Relaxed structures from a DFT study of the aqueous cleavage of the Si-O bond of Si(OSi(OH)3)2F-OSi(OH)3 (a cluster model of SiO2) by HF with H3O⁺; 3 further explicit waters, its parts already together

They can include metastable forms and fragments. Learned potentials proposed many of the starting structures.

The reactants' complex (2 F, 19 H, 16 O and 4 Si atoms, charge +1, singlet), relaxed in B3LYP-D4 in a continuum of water:
41
pbc="F F F"
O -1.532 -2.012 1.183
Si -1.765 -2.068 -0.436
O -0.388 -2.707 -1.037
O -3.114 -2.88 -0.843
O -1.999 -0.572 -1.04
Si -1.435 0.922 -1.265
F -2.487 1.68 -2.199
O -0.024 0.896 -2.041
Si 1.284 0.142 -2.646
O 2.438 -0.027 -1.507
O 1.984 1.03 -3.808
O 0.716 -1.316 -3.152
O -1.34 1.739 0.108
Si -0.73 2.14 1.572
O 0.651 1.274 1.816
O -1.785 1.806 2.745
O -0.436 3.738 1.626
F 1.543 4.101 -0.32
O 0.766 -1.274 2.151
O -3.192 -0.526 2.631
O 2.716 2.015 0.236
O 2.085 -2.157 0.123
H -2.207 -1.528 1.741
H -0.073 -2.373 -1.91
H -3.217 -3.807 -0.579
H 2.388 -0.815 -0.902
H 1.452 1.398 -4.531
H 1.284 -1.891 -3.689
H 1.469 1.521 1.31
H -2.317 0.972 2.717
H 0.218 4.084 0.987
H 3.622 2.116 0.568
H 0.737 -0.258 2.063
H -0.143 -1.599 1.838
H 1.411 -1.614 1.438
H -3.395 -0.889 3.509
H -4.056 -0.398 2.203
H 2.07 3.272 -0.151
H 2.728 1.297 -0.45
H 2.774 -2.836 0.213
H 1.299 -2.598 -0.275

The products' complex (2 F, 19 H, 16 O and 4 Si atoms, charge +1, singlet), relaxed in B3LYP-D4 in a continuum of water:
41
pbc="F F F"
O -1.204 0.539 -4.462
Si -0.295 0.556 -3.122
O 1.262 0.852 -3.516
O -0.887 1.653 -2.065
O -0.267 -0.915 -2.419
Si -0.003 -1.962 -1.248
F 1.453 -2.593 -1.385
O -0.229 -1.364 0.216
Si -0.374 -1.625 1.828
O -1.914 -2.123 2.023
O 0.67 -2.771 2.306
O -0.157 -0.206 2.606
O 2.32 0.322 -0.98
Si 2.13 1.467 0.159
O 3.345 2.542 -0.048
O 0.698 2.25 0.011
O 2.165 0.726 1.617
F -0.984 -3.202 -1.468
O -3.456 -1.222 -0.129
O -2.865 1.232 -0.344
O 3.193 -1.741 1.939
O -1.427 1.98 1.658
H -2.172 0.51 -4.411
H 1.5 1.665 -3.99
H -0.278 1.956 -1.335
H -2.289 -2.291 2.901
H 1.629 -2.537 2.247
H 0.71 0.237 2.413
H 3.328 3.377 0.444
H -0.016 2.207 0.699
H 2.69 -0.112 1.724
H -3.049 -1.601 0.682
H -4.412 -1.353 -0.032
H 2.266 0.558 -1.928
H -3.104 0.223 -0.253
H -2.371 1.527 0.5
H -2.203 1.345 -1.089
H 3.85 -1.864 2.643
H 3.61 -2.097 1.137
H -1.74 2.653 2.283
H -1.122 1.203 2.187

An intermediate (2 F, 19 H, 16 O and 4 Si atoms, charge +1, singlet), relaxed in B3LYP-D4 in a continuum of water:
41
pbc="F F F"
O 2.11 1.42 -1.952
Si 0.537 1.884 -1.859
O 0.07 2.823 -3.109
O 0.404 2.834 -0.522
O -0.299 0.518 -1.795
Si -1.361 -0.514 -1.052
F -2.895 -0.638 -1.606
O -1.843 0.631 0.131
Si -2.5 1.787 0.977
O -1.68 1.753 2.427
O -2.188 3.198 0.178
O -4.075 1.654 1.367
O -0.794 -1.585 0.089
Si -0.081 -1.532 1.537
O 0.323 -3.091 1.845
O -0.989 -0.994 2.773
O 1.251 -0.555 1.46
F -0.952 -1.716 -2.273
O 1.374 -2.776 -2.004
O 0.967 1.956 1.876
O 2.713 -0.934 -0.751
O 1.018 -4.639 -0.33
H 2.806 2.089 -2.043
H -0.064 2.423 -3.982
H -0.497 3.197 -0.33
H -2.028 2.243 3.189
H -2.56 4.035 0.497
H -4.756 1.796 0.692
H 0.722 -3.323 2.697
H -1.249 -0.049 2.795
H 1.863 -0.688 0.682
H 0.464 -2.374 -2.152
H 1.15 0.949 1.738
H 1.253 -3.563 -1.329
H 1.939 -2.066 -1.542
H 0.889 2.355 0.946
H 0.041 2 2.254
H 2.624 -0.072 -1.229
H 3.664 -1.1 -0.65
H 1.823 -5.153 -0.154
H 0.803 -4.179 0.515
